Relaxed surfaces of FeGe2 (I4/mcm)

Miller indices refer to the conventional cell with roughly a = 5.9 Å, c = 4.9 Å. A slab's termination, or an adsorbate's site, needn't be the most stable one. Unless it was free, the lattice is the bulk crystal's, which may come from another functional.

A (110) slab with OH added as an adsorbate (24 Fe, 48 Ge, 1 H and 1 O atoms, net moment 0.2 μB), relaxed in r2SCAN with the first 36 atoms held:
74
Lattice="4.9179 8.3599 0 -4.9179 8.3599 0 0 0 25.387" pbc="T T F"
Ge 0 4.89 5.705
Ge 0 7.65 5.705
Ge -2.459 9.07 5.705
Ge 2.459 9.07 5.705
Ge -2.459 11.83 5.705
Ge 2.459 11.83 5.705
Ge 0 13.25 5.705
Ge 0 16.01 5.705
Ge 0 2.09 7.171
Ge -2.459 6.27 7.171
Ge 2.459 6.27 7.171
Ge 0 10.45 7.171
Fe -1.229 4.18 7.919
Fe 1.229 4.18 7.919
Fe -3.688 8.36 7.919
Fe -1.229 8.36 7.919
Fe 1.229 8.36 7.919
Fe 3.688 8.36 7.919
Fe -1.229 12.54 7.919
Fe 1.229 12.54 7.919
Ge 0 6.27 8.645
Ge -2.459 10.45 8.645
Ge 2.459 10.45 8.645
Ge 0 14.63 8.645
Ge 0 0.797 10
Ge 0 3.383 10
Ge -2.459 4.977 10
Ge 2.459 4.977 10
Ge -2.459 7.563 10
Ge 2.459 7.563 10
Ge 0 9.157 10
Ge 0 11.743 10
Ge 0 6.27 11.293
Ge -2.459 10.45 11.293
Ge 2.459 10.45 11.293
Ge 0 14.63 11.293
Fe -1.227 4.168 12.128
Fe 1.227 4.168 12.128
Fe -3.691 8.365 12.127
Fe -1.224 8.354 12.085
Fe 1.224 8.354 12.085
Fe 3.691 8.365 12.127
Fe -1.225 12.551 12.089
Fe 1.225 12.551 12.089
Ge -2.444 6.271 12.739
Ge 2.444 6.272 12.739
Ge 0 10.45 12.795
Ge 0 2.086 13.049
Ge 0 5.045 14.23
Ge 0 7.577 14.235
Ge -2.39 9.161 14.227
Ge 2.39 9.161 14.226
Ge -2.388 11.735 14.229
Ge 2.387 11.735 14.229
Ge 0 13.32 14.23
Ge 0 15.853 14.224
Ge 0 2.089 15.729
Fe -1.231 4.188 16.237
Fe 1.23 4.187 16.237
Fe -3.68 8.354 16.217
Fe 3.679 8.354 16.217
Ge -2.476 6.267 16.337
Ge 2.476 6.267 16.337
Fe -1.228 8.357 16.297
Fe 1.227 8.358 16.297
Fe -1.23 12.532 16.268
Fe 1.229 12.532 16.268
Ge -0.001 10.453 16.465
Ge -2.58 10.451 17.089
Ge 2.579 10.451 17.089
Ge 0 6.248 17.164
Ge 0 14.625 17.299
O -0.001 14.581 19.095
H 0.001 15.472 19.462

A (110) slab with OH added as an adsorbate (24 Fe, 48 Ge, 1 H and 1 O atoms, net moment 0.3 μB), relaxed in r2SCAN with the first 36 atoms held:
74
Lattice="4.9179 8.3599 0 -4.9179 8.3599 0 0 0 25.387" pbc="T T F"
Ge 0 6.27 5.78
Ge -2.459 10.45 5.78
Ge 2.459 10.45 5.78
Ge 0 14.63 5.78
Fe -1.229 4.18 6.662
Fe 1.229 4.18 6.662
Fe -3.688 8.36 6.662
Fe -1.229 8.36 6.662
Fe 1.229 8.36 6.662
Fe 3.688 8.36 6.662
Fe -1.229 12.54 6.662
Fe 1.229 12.54 6.662
Ge 0 2.09 6.792
Ge -2.459 6.27 6.792
Ge 2.459 6.27 6.792
Ge 0 10.45 6.792
Ge 0 4.999 8.691
Ge 0 7.541 8.691
Ge -2.459 9.179 8.691
Ge 2.459 9.179 8.691
Ge -2.459 11.721 8.691
Ge 2.459 11.721 8.691
Ge 0 13.359 8.691
Ge 0 15.901 8.691
Ge 0 2.09 10
Ge -2.459 6.27 10
Ge 2.459 6.27 10
Ge 0 10.45 10
Fe -1.229 4.18 10.797
Fe 1.229 4.18 10.797
Fe -3.688 8.36 10.797
Fe -1.229 8.36 10.797
Fe 1.229 8.36 10.797
Fe 3.688 8.36 10.797
Fe -1.229 12.54 10.797
Fe 1.229 12.54 10.797
Ge -0.024 6.273 11.613
Ge -2.47 10.444 11.592
Ge 2.467 10.457 11.613
Ge 0.027 14.632 11.613
Ge 0.004 0.794 12.888
Ge 0.02 3.384 12.883
Ge -2.459 4.975 12.886
Ge 2.464 4.977 12.869
Ge 2.455 7.531 12.85
Ge -2.455 7.58 12.913
Ge -0.001 9.157 12.892
Ge -0.01 11.725 12.882
Ge 0.052 6.274 14.232
Ge -2.406 10.456 14.184
Ge 2.418 10.451 14.216
Ge -0.044 14.621 14.23
Fe 1.252 8.355 14.864
Fe 3.671 8.352 14.892
Fe -1.225 12.519 14.928
Fe 1.23 12.536 14.949
Fe -1.213 4.176 15.045
Fe 1.245 4.166 14.951
Fe -3.704 8.346 15.135
Fe -1.217 8.363 15.117
Ge -0.027 2.08 15.623
Ge -2.466 6.249 15.584
Ge 2.408 6.301 15.844
Ge 0.137 10.462 15.892
Ge -2.438 9.416 17.03
Ge 0.349 7.546 17.107
Ge 2.405 9.082 17.115
Ge -0.391 15.838 17.131
Ge 0.194 4.845 17.233
Ge -2.409 11.944 17.181
Ge -0.079 13.115 17.191
Ge 2.302 11.766 17.253
O -2.49 8.555 18.612
H -2.476 9.162 19.359

A (110) slab (24 Fe and 48 Ge atoms), relaxed in r2SCAN with the first 36 atoms held:
72
Lattice="4.9179 8.3599 0 -4.9179 8.3599 0 0 0 25.387" pbc="T T F"
Ge 0 4.89 5.705
Ge 0 7.65 5.705
Ge -2.459 9.07 5.705
Ge 2.459 9.07 5.705
Ge -2.459 11.83 5.705
Ge 2.459 11.83 5.705
Ge 0 13.25 5.705
Ge 0 16.01 5.705
Ge 0 2.09 7.171
Ge -2.459 6.27 7.171
Ge 2.459 6.27 7.171
Ge 0 10.45 7.171
Fe -1.229 4.18 7.919
Fe 1.229 4.18 7.919
Fe -3.688 8.36 7.919
Fe -1.229 8.36 7.919
Fe 1.229 8.36 7.919
Fe 3.688 8.36 7.919
Fe -1.229 12.54 7.919
Fe 1.229 12.54 7.919
Ge 0 6.27 8.645
Ge -2.459 10.45 8.645
Ge 2.459 10.45 8.645
Ge 0 14.63 8.645
Ge 0 0.797 10
Ge 0 3.383 10
Ge -2.459 4.977 10
Ge 2.459 4.977 10
Ge -2.459 7.563 10
Ge 2.459 7.563 10
Ge 0 9.157 10
Ge 0 11.743 10
Ge 0 6.27 11.293
Ge -2.459 10.45 11.293
Ge 2.459 10.45 11.293
Ge 0 14.63 11.293
Fe -1.228 4.17 12.123
Fe 1.228 4.17 12.123
Fe -3.69 8.369 12.124
Fe -1.225 8.355 12.091
Fe 1.225 8.355 12.091
Fe 3.69 8.369 12.124
Fe -1.225 12.545 12.092
Fe 1.225 12.545 12.092
Ge -2.459 6.27 12.757
Ge 2.459 6.27 12.758
Ge 0 10.449 12.804
Ge 0 2.09 13.05
Ge 0 5.039 14.226
Ge 0 7.565 14.235
Ge -2.395 9.167 14.225
Ge 2.395 9.166 14.224
Ge -2.395 11.733 14.225
Ge 2.395 11.733 14.225
Ge 0 13.334 14.236
Ge 0 15.86 14.228
Ge 0 2.09 15.727
Fe -1.233 4.188 16.232
Fe 1.233 4.187 16.233
Fe -3.685 8.352 16.234
Fe 3.684 8.352 16.234
Ge -2.46 6.27 16.321
Ge 2.459 6.27 16.321
Fe -1.23 8.358 16.281
Fe 1.23 8.358 16.281
Fe -1.23 12.541 16.282
Fe 1.23 12.541 16.282
Ge -0.001 10.449 16.397
Ge -2.575 10.45 17.087
Ge 2.574 10.45 17.087
Ge 0 6.249 17.173
Ge 0 14.65 17.175
